Relaxed structures from a DFT study of Al substituting for Rh at the asymmetric 52.2° grain boundary (3 -4 0)/(2 -11 10) (Σ75) in CsCl-type RhAl

They can include metastable forms and reference structures, such as a clean host or a free molecule. Learned potentials proposed many of the starting structures, and made any amorphous part.

A form of the boundary (Al177Rh145), relaxed in r2SCAN:
322
Lattice="8.9356 0 0.0011 -2.9785 14.8927 0.0155 -3.3601 10.4693 33.3469" pbc="T T T"
Rh 0 0 0
Rh 0 14.891 0.031
Al -1.482 12.82 0.319
Al 1.492 12.817 0.326
Al 4.474 12.821 0.315
Rh 0.007 10.738 0.604
Rh 2.981 10.726 0.602
Rh 5.964 10.752 0.55
Al 4.451 8.631 0.833
Al -1.475 8.636 0.857
Al 1.492 8.632 0.888
Rh 5.947 6.538 1.186
Rh -0.004 6.552 1.215
Rh 2.984 6.554 1.209
Al 1.482 4.465 1.498
Al 4.457 4.456 1.471
Al 7.44 4.452 1.491
Rh 5.952 2.341 1.766
Rh -0.008 2.362 1.801
Rh 2.971 2.376 1.763
Al -1.489 15.175 2.117
Al 1.487 15.172 2.106
Al 4.475 15.173 2.119
Rh 0.008 13.085 2.445
Rh 2.979 13.123 2.39
Rh 5.976 13.111 2.402
Al -1.467 11.023 2.687
Al 1.48 11.014 2.702
Al 4.492 11.043 2.652
Rh 5.932 8.943 2.826
Rh 0.008 8.918 2.963
Rh 2.991 8.913 2.961
Al 7.393 6.833 3.328
Al 1.503 6.855 3.351
Al 4.521 6.859 3.387
Rh 5.937 4.728 3.513
Rh 2.971 4.778 3.547
Rh -0.017 4.766 3.583
Al 4.441 2.65 3.838
Al 1.476 2.671 3.852
Al 7.439 2.655 3.877
Rh -0.001 15.44 4.172
Rh -2.96 15.472 4.213
Rh 2.971 15.453 4.203
Al 4.522 13.422 4.547
Al -1.439 13.384 4.643
Al 1.455 13.372 4.621
Rh 3.008 11.33 4.689
Rh 6.005 11.35 4.73
Al -1.666 9.099 4.83
Rh 0.025 11.197 4.896
Al 4.462 9.278 4.979
Al 1.622 9.182 5.067
Rh 0.002 7.156 5.412
Al 4.45 4.967 5.621
Al 1.486 5.095 5.642
Al 7.346 5.077 5.596
Rh 3.075 7.127 5.568
Rh 5.903 2.94 5.909
Rh 2.937 2.953 5.893
Rh -0.004 2.945 5.97
Al 5.561 7.239 6.323
Al 1.472 15.744 6.295
Al -1.343 15.768 6.294
Al 4.381 15.764 6.313
Rh 3.036 13.654 6.645
Rh -2.942 13.92 6.744
Al 1.67 11.47 6.819
Al 4.533 11.652 6.759
Al -0.279 9.238 6.916
Rh 6.004 9.563 6.933
Al -1.499 11.703 7.003
Rh 0.151 13.654 7.013
Al 1.454 7.38 7.514
Rh 5.944 5.28 7.825
Al 3.665 8.959 7.752
Al 7.32 3.182 7.86
Al 1.455 3.76 7.941
Al 4.287 3.209 7.966
Al -0.55 5.745 7.987
Al 3.574 6.081 8.064
Al -2.845 16.029 8.475
Al 6.564 7.902 8.692
Al 2.056 14.447 8.77
Rh 3.131 11.489 8.902
Rh -0.945 10.027 9.016
Al 1.477 9.609 9.077
Al 5.621 10.717 9.098
Al 4.721 13.563 9.128
Al 0.584 12.108 9.227
Rh -1.786 12.838 9.28
Al -0.446 14.901 9.412
Al 3.806 16.169 9.88
Rh -0.515 3.319 10.016
Rh 3.325 4.592 10.038
Rh 2.471 7.494 10.008
Rh 1.345 16.671 9.974
Al 5.842 3.978 10.135
Al -1.091 17.388 10.136
Al 0.922 5.478 10.245
Rh 7.314 6.123 10.339
Al 4.823 6.792 10.493
Al -0.208 8.26 10.664
Al 3.69 9.666 10.827
Rh 6.192 8.943 10.926
Al -1.199 11.089 11.179
Rh 5.16 11.789 11.223
Al 2.662 12.408 11.231
Rh 0.246 13.203 11.439
Al -2.235 13.882 11.495
Rh 4.263 14.479 11.687
Al 1.824 15.135 11.793
Al -3.134 16.541 11.927
Rh -0.674 15.873 11.98
Rh 3.342 17.266 12.095
Al 0.845 17.94 12.135
Al -1.136 4.465 12.264
Al 2.809 5.871 12.344
Rh -1.635 18.68 12.255
Rh 5.286 5.136 12.379
Rh 0.34 6.573 12.514
Al 6.77 7.223 12.665
Rh 4.228 7.928 12.746
Al 1.777 8.669 12.747
Rh -0.696 9.324 13.018
Al 5.731 10.05 13.1
Rh 3.261 10.709 13.176
Al 0.795 11.382 13.171
Rh -1.711 12.12 13.417
Al 4.749 12.802 13.515
Rh 2.264 13.465 13.632
Al -0.191 14.181 13.768
Rh -2.665 14.888 13.863
Al 3.793 15.566 13.94
Rh 1.334 16.278 14.08
Al -1.164 16.989 14.152
Rh -3.642 17.677 14.237
Al 2.805 18.362 14.328
Rh 0.329 19.064 14.406
Al 0.815 4.875 14.468
Rh 7.257 5.55 14.572
Al 4.762 6.25 14.645
Rh 2.283 6.939 14.72
Al -0.19 7.632 14.837
Rh 6.234 8.316 14.969
Al 3.763 9.018 15.035
Rh 1.295 9.723 15.144
Al -1.189 10.411 15.256
Rh 5.268 11.107 15.389
Al 2.779 11.796 15.466
Rh 0.3 12.491 15.579
Al -2.176 13.198 15.703
Rh 4.273 13.89 15.804
Al 1.799 14.585 15.917
Rh -0.673 15.291 16.029
Al -3.158 15.989 16.111
Rh 3.301 16.675 16.23
Al 0.816 17.377 16.335
Rh -1.655 18.076 16.412
Al -4.152 18.759 16.502
Rh 2.295 19.451 16.602
Al 2.79 5.252 16.668
Rh 0.306 5.946 16.75
Al 6.753 6.638 16.85
Rh 4.256 7.322 16.94
Al 1.785 8.021 17.017
Rh -0.7 8.723 17.122
Al 5.759 9.409 17.241
Rh 3.274 10.107 17.323
Al 0.802 10.813 17.435
Rh -1.672 11.508 17.548
Al 4.777 12.2 17.648
Rh 2.301 12.907 17.772
Al -0.178 13.602 17.886
Rh -2.667 14.291 17.963
Al 3.79 14.987 18.095
Rh 1.306 15.675 18.208
Al -1.162 16.38 18.316
Rh -3.633 17.082 18.383
Al 2.791 17.766 18.514
Rh 0.319 18.459 18.632
Al -2.161 19.147 18.707
Rh -4.656 19.847 18.779
Rh 2.272 6.333 18.945
Al 1.786 20.523 18.884
Al -0.203 7.036 19.023
Rh 6.243 7.721 19.114
Al 3.765 8.409 19.199
Rh 1.267 9.12 19.272
Al -1.192 9.832 19.412
Rh 5.266 10.509 19.488
Al 2.792 11.217 19.584
Rh 0.337 11.933 19.719
Al -2.148 12.595 19.836
Rh 4.312 13.278 19.935
Al 1.807 14.016 20.181
Rh -0.66 14.689 20.175
Al -3.13 15.347 20.251
Rh 3.297 16.073 20.333
Al 0.824 16.728 20.604
Rh -1.627 17.47 20.605
Al -4.169 18.175 20.687
Rh 2.261 18.824 20.838
Al -0.208 19.527 21.008
Rh -2.685 20.262 20.973
Rh 4.237 6.717 21.096
Al 3.737 20.932 21.088
Al 1.756 7.458 21.217
Rh -0.741 8.132 21.256
Al 5.735 8.856 21.424
Rh 3.276 9.525 21.372
Al 0.777 10.263 21.559
Rh -1.662 10.918 21.664
Al 4.836 11.515 21.857
Rh 2.355 12.194 21.912
Al -0.061 12.989 22.12
Rh -2.559 13.609 22.129
Al 3.8 14.308 22.172
Rh -3.591 16.455 22.426
Al -1.089 15.732 22.525
Al 2.809 17.137 22.688
Al -2.222 18.606 22.859
Rh -4.712 19.274 23.013
Al 1.68 19.919 23.106
Al 3.692 8.01 23.215
Al -3.241 21.419 23.217
Rh 0.13 17.903 23.343
Rh -0.724 20.805 23.313
Rh 3.116 22.078 23.335
Rh 1.256 8.726 23.378
Al -1.205 9.229 23.472
Al 3.047 10.497 23.94
Rh 4.387 12.559 24.072
Al 2.017 13.29 24.125
Al -2.12 11.835 24.224
Al -3.02 14.68 24.254
Rh 3.546 15.371 24.336
Al 1.124 15.788 24.274
Rh -0.53 13.909 24.45
Al 0.546 10.951 24.582
Al -3.963 17.496 24.66
Al 5.446 9.369 24.876
Al -0.973 19.317 25.288
Al 3.151 19.653 25.365
Al 1.146 21.638 25.41
Al -1.686 22.189 25.386
Rh -3.342 20.118 25.527
Al -4.719 22.216 25.492
Al -1.064 16.438 25.6
Al 1.147 18.017 25.838
Rh 2.45 11.743 26.339
Al 4.1 13.694 26.349
Rh -3.403 15.835 26.418
Al 2.88 16.159 26.435
Al 0.931 13.928 26.532
Rh 5.543 11.478 26.607
Al -1.932 13.746 26.593
Rh -0.435 11.744 26.707
Al -1.78 9.633 27.039
Al -2.959 18.159 27.029
Al 3.944 9.629 27.058
Al 1.129 9.654 27.057
Rh -3.302 22.458 27.442
Rh 2.605 22.452 27.382
Rh -0.336 22.445 27.458
Al 1.115 20.302 27.71
Al -1.849 20.431 27.731
Rh -0.474 18.271 27.783
Al -4.745 20.321 27.755
Rh 2.599 18.242 27.939
Al 0.979 16.215 28.284
Al -1.861 16.12 28.372
Rh 2.576 14.201 28.456
Al 4.267 16.298 28.521
Rh -3.404 14.048 28.622
Al 1.146 12.025 28.73
Al 4.04 12.014 28.708
Rh -0.407 14.068 28.663
Al -1.921 11.975 28.805
Rh -0.37 9.945 29.149
Rh 5.561 9.926 29.139
Rh 2.602 9.957 29.18
Al -4.838 22.743 29.475
Al -1.84 22.748 29.513
Al 1.125 22.726 29.5
Rh -0.37 20.62 29.804
Rh 2.618 20.631 29.769
Rh -3.336 20.67 29.838
Al -1.92 18.538 29.965
Al 1.098 18.542 30.001
Al -4.792 18.565 30.024
Rh -0.39 16.484 30.39
Rh 2.593 16.48 30.389
Rh -3.331 16.455 30.525
Al -1.891 14.354 30.7
Al 1.122 14.384 30.65
Al 4.069 14.375 30.665
Rh -3.375 12.287 30.95
Rh 2.593 12.312 30.906
Rh -0.378 12.275 30.961
Al -1.874 10.225 31.232
Al 1.114 10.226 31.245
Al 4.09 10.223 31.234
Rh -0.37 23.022 31.588
Rh 2.609 23.035 31.551
Rh -3.351 23.057 31.586
Al -4.839 20.946 31.861
Al -1.856 20.942 31.88
Al 1.12 20.932 31.853
Rh -0.382 18.843 32.142
Rh 2.605 18.846 32.137
Rh -3.346 18.859 32.166
Al -1.849 16.767 32.518
Al 1.109 16.765 32.464
Al 4.077 16.761 32.495
Rh -0.38 14.671 32.75
Rh 2.594 14.66 32.748
Rh -3.363 14.645 32.801
Al -1.873 12.577 33.037
Al 1.109 12.58 33.025
Al 4.083 12.578 33.032
Rh 2.601 10.507 33.32

A form of the boundary (Al177Rh145), relaxed in r2SCAN:
322
Lattice="8.9356 0 0.0053 -2.9785 14.8927 0.0105 -3.3773 10.4773 33.3429" pbc="T T T"
Rh 0 0 0
Rh 0 14.891 0.026
Al -1.482 12.82 0.32
Al 1.492 12.817 0.327
Al 4.474 12.821 0.315
Rh 0.007 10.738 0.604
Rh 2.981 10.726 0.602
Rh 5.964 10.752 0.55
Al 4.451 8.631 0.833
Al -1.476 8.636 0.857
Al 1.492 8.632 0.888
Rh 5.947 6.538 1.186
Rh -0.004 6.551 1.214
Rh 2.984 6.554 1.209
Al 1.482 4.465 1.498
Al 4.457 4.456 1.471
Al 7.44 4.452 1.49
Rh 5.952 2.341 1.765
Rh -0.008 2.362 1.801
Rh 2.971 2.376 1.763
Al -1.489 15.175 2.112
Al 1.487 15.172 2.101
Al 4.475 15.173 2.114
Rh 0.008 13.086 2.446
Rh 2.979 13.123 2.391
Rh 5.976 13.111 2.402
Al -1.467 11.023 2.687
Al 1.48 11.014 2.702
Al 4.492 11.044 2.652
Rh 5.932 8.943 2.826
Rh 0.008 8.918 2.962
Rh 2.991 8.913 2.961
Al 7.392 6.833 3.328
Al 1.503 6.855 3.351
Al 4.521 6.859 3.387
Rh 5.937 4.728 3.513
Rh 2.971 4.778 3.547
Rh -0.017 4.766 3.582
Al 4.441 2.649 3.838
Al 1.476 2.671 3.852
Al 7.439 2.655 3.877
Rh -0.001 15.44 4.166
Rh -2.96 15.472 4.208
Rh 2.971 15.453 4.198
Al 4.522 13.422 4.547
Al -1.439 13.384 4.644
Al 1.455 13.372 4.622
Rh 3.008 11.33 4.689
Rh 6.005 11.35 4.73
Al -1.667 9.099 4.83
Rh 0.025 11.197 4.896
Al 4.462 9.278 4.98
Al 1.623 9.182 5.067
Rh 0.002 7.156 5.411
Al 4.45 4.966 5.621
Al 1.486 5.095 5.642
Al 7.346 5.077 5.596
Rh 3.075 7.126 5.569
Rh 5.903 2.94 5.909
Rh 2.937 2.953 5.893
Rh -0.004 2.946 5.97
Al 5.56 7.239 6.323
Al 1.472 15.744 6.29
Al -1.343 15.769 6.289
Al 4.381 15.764 6.307
Rh 3.036 13.654 6.646
Rh -2.942 13.92 6.746
Al 1.67 11.47 6.819
Al 4.533 11.652 6.759
Al -0.278 9.24 6.915
Rh 6.005 9.563 6.933
Al -1.499 11.704 7.003
Rh 0.152 13.654 7.017
Al 1.453 7.379 7.513
Rh 5.944 5.28 7.825
Al 3.667 8.957 7.755
Al 7.319 3.179 7.86
Al 1.456 3.76 7.942
Al 4.287 3.209 7.965
Al -0.549 5.74 7.989
Al 3.574 6.08 8.063
Al -2.845 16.028 8.471
Al 6.565 7.9 8.692
Al 2.055 14.446 8.765
Rh 3.132 11.486 8.902
Rh -0.945 10.026 9.016
Al 1.477 9.609 9.077
Al 5.621 10.717 9.098
Al 4.721 13.563 9.129
Al 0.585 12.107 9.228
Rh -1.786 12.837 9.28
Al -0.446 14.901 9.407
Al 3.806 16.169 9.875
Rh -0.515 3.32 10.016
Rh 3.324 4.592 10.038
Rh 2.472 7.494 10.007
Rh 1.345 16.672 9.969
Al 5.841 3.979 10.135
Al -1.092 17.387 10.131
Al 0.922 5.479 10.247
Rh -1.622 6.123 10.339
Al 4.824 6.791 10.492
Al -0.208 8.26 10.664
Al 3.69 9.666 10.827
Rh 6.192 8.943 10.926
Al -1.199 11.089 11.18
Rh 5.16 11.789 11.223
Al 2.662 12.408 11.231
Rh 0.246 13.203 11.439
Al -2.235 13.882 11.49
Rh 4.262 14.479 11.682
Al 1.824 15.135 11.788
Al -3.135 16.541 11.922
Rh -0.675 15.872 11.975
Rh 3.341 17.266 12.091
Al 0.844 17.94 12.13
Al -1.137 4.465 12.264
Al 2.808 5.871 12.344
Rh -1.636 18.68 12.251
Rh 5.286 5.136 12.379
Rh 0.34 6.573 12.515
Al 6.77 7.223 12.665
Rh 4.227 7.928 12.746
Al 1.777 8.669 12.747
Rh -0.697 9.324 13.019
Al 5.73 10.05 13.101
Rh 3.26 10.708 13.176
Al 0.794 11.382 13.171
Rh -1.711 12.119 13.417
Al 4.748 12.802 13.515
Rh 2.263 13.465 13.627
Al -0.191 14.181 13.763
Rh -2.666 14.888 13.858
Al 3.793 15.566 13.935
Rh 1.333 16.278 14.075
Al -1.165 16.989 14.148
Rh -3.643 17.677 14.233
Al 2.804 18.362 14.323
Rh 0.329 19.064 14.401
Al 0.814 4.874 14.468
Rh 7.256 5.55 14.573
Al 4.762 6.25 14.645
Rh 2.282 6.939 14.72
Al -0.191 7.632 14.838
Rh 6.233 8.316 14.969
Al 3.762 9.018 15.035
Rh 1.294 9.723 15.144
Al -1.19 10.411 15.256
Rh 5.267 11.107 15.389
Al 2.778 11.796 15.466
Rh 0.299 12.491 15.579
Al -2.176 13.198 15.698
Rh 4.272 13.89 15.799
Al 1.798 14.585 15.912
Rh -0.674 15.29 16.024
Al -3.158 15.989 16.106
Rh 3.301 16.675 16.225
Al 0.816 17.377 16.33
Rh -1.655 18.076 16.407
Al -4.152 18.759 16.497
Rh 2.294 19.451 16.597
Al 2.789 5.252 16.668
Rh 0.306 5.946 16.75
Al 6.752 6.638 16.85
Rh 4.255 7.322 16.94
Al 1.784 8.021 17.017
Rh -0.701 8.723 17.122
Al 5.758 9.409 17.241
Rh 3.274 10.107 17.323
Al 0.801 10.813 17.435
Rh -1.672 11.508 17.548
Al 4.776 12.2 17.648
Rh 2.301 12.907 17.768
Al -0.178 13.602 17.881
Rh -2.668 14.291 17.958
Al 3.789 14.986 18.09
Rh 1.306 15.674 18.203
Al -1.162 16.38 18.312
Rh -3.634 17.081 18.378
Al 2.791 17.766 18.509
Rh 0.318 18.459 18.627
Al -2.162 19.147 18.702
Rh -4.657 19.847 18.774
Rh 2.271 6.333 18.945
Al 1.786 20.523 18.879
Al -0.204 7.036 19.023
Rh 6.243 7.721 19.114
Al 3.765 8.409 19.199
Rh 1.267 9.12 19.272
Al -1.193 9.832 19.412
Rh 5.266 10.509 19.488
Al 2.791 11.216 19.584
Rh 0.336 11.933 19.72
Al -2.149 12.595 19.831
Rh 4.311 13.278 19.93
Al 1.806 14.016 20.176
Rh -0.66 14.689 20.17
Al -3.131 15.347 20.246
Rh 3.296 16.073 20.328
Al 0.823 16.728 20.599
Rh -1.628 17.469 20.601
Al -4.17 18.175 20.681
Rh 2.26 18.824 20.832
Al -0.209 19.526 21.003
Rh -2.686 20.262 20.968
Rh 4.236 6.717 21.096
Al 3.736 20.932 21.083
Al 1.756 7.458 21.217
Rh -0.742 8.132 21.256
Al 5.735 8.856 21.425
Rh 3.275 9.525 21.372
Al 0.776 10.262 21.559
Rh -1.663 10.918 21.665
Al 4.835 11.515 21.857
Rh 2.354 12.194 21.907
Al -0.062 12.99 22.115
Rh -2.56 13.608 22.124
Al 3.799 14.308 22.167
Rh -3.593 16.454 22.421
Al -1.09 15.732 22.519
Al 2.808 17.137 22.683
Al -2.224 18.606 22.855
Rh -4.714 19.274 23.003
Al 1.678 19.918 23.1
Al 3.691 8.01 23.215
Al -3.241 21.419 23.212
Rh 0.128 17.903 23.34
Rh -0.724 20.806 23.309
Rh 3.115 22.077 23.331
Rh 1.255 8.726 23.377
Al -1.206 9.228 23.472
Al 3.045 10.497 23.94
Rh 4.385 12.56 24.067
Al 2.015 13.291 24.119
Al -2.122 11.835 24.218
Al -3.021 14.681 24.248
Rh 3.544 15.371 24.331
Al 1.122 15.789 24.27
Rh -0.532 13.911 24.445
Al 0.545 10.951 24.581
Al -3.966 17.497 24.655
Al 5.444 9.369 24.875
Al -0.974 19.317 25.283
Al 3.148 19.658 25.358
Al 1.144 21.638 25.405
Al -1.688 22.188 25.381
Rh -3.345 20.118 25.522
Al -4.719 22.218 25.487
Al -1.068 16.441 25.591
Al 1.147 18.018 25.834
Rh 2.448 11.743 26.33
Al 4.099 13.694 26.344
Rh -3.405 15.835 26.413
Al 2.878 16.157 26.432
Al 0.929 13.927 26.527
Rh 5.542 11.477 26.601
Al -1.933 13.746 26.588
Rh -0.437 11.743 26.701
Al -1.782 9.633 27.039
Al -2.96 18.159 27.024
Al 3.943 9.629 27.058
Al 1.128 9.653 27.057
Rh -3.303 22.458 27.438
Rh 2.604 22.452 27.376
Rh -0.337 22.445 27.454
Al 1.114 20.302 27.705
Al -1.85 20.431 27.726
Rh -0.475 18.271 27.778
Al -4.747 20.32 27.75
Rh 2.598 18.241 27.935
Al 0.977 16.215 28.28
Al -1.862 16.119 28.367
Rh 2.574 14.201 28.451
Al 4.266 16.299 28.516
Rh -3.406 14.048 28.617
Al 1.145 12.025 28.725
Al 4.039 12.013 28.703
Rh -0.408 14.067 28.658
Al -1.922 11.975 28.8
Rh -0.371 9.945 29.149
Rh 5.56 9.926 29.139
Rh 2.601 9.957 29.18
Al -4.839 22.742 29.47
Al -1.842 22.748 29.509
Al 1.124 22.726 29.495
Rh -0.371 20.619 29.799
Rh 2.616 20.631 29.764
Rh -3.337 20.67 29.834
Al -1.921 18.538 29.96
Al 1.097 18.542 29.996
Al -4.793 18.565 30.019
Rh -0.391 16.484 30.385
Rh 2.591 16.48 30.384
Rh -3.332 16.455 30.52
Al 1.12 14.383 30.645
Al -1.893 14.354 30.695
Al 4.067 14.374 30.66
Rh -3.376 12.287 30.944
Rh 2.592 12.312 30.901
Rh -0.379 12.274 30.956
Al -1.875 10.225 31.232
Al 1.113 10.225 31.245
Al 4.089 10.223 31.235
Rh 2.607 23.035 31.546
Rh -0.371 23.021 31.584
Rh -3.352 23.057 31.581
Al 1.118 20.932 31.849
Al -4.84 20.946 31.856
Al -1.857 20.942 31.876
Rh -0.384 18.843 32.137
Rh 2.604 18.846 32.132
Rh -3.348 18.859 32.161
Al -1.851 16.766 32.513
Al 1.108 16.765 32.459
Al 4.075 16.761 32.49
Rh -0.381 14.671 32.744
Rh 2.592 14.659 32.743
Rh -3.364 14.645 32.796
Al -1.874 12.577 33.032
Al 1.108 12.58 33.02
Al 4.082 12.577 33.027
Rh 2.6 10.507 33.32
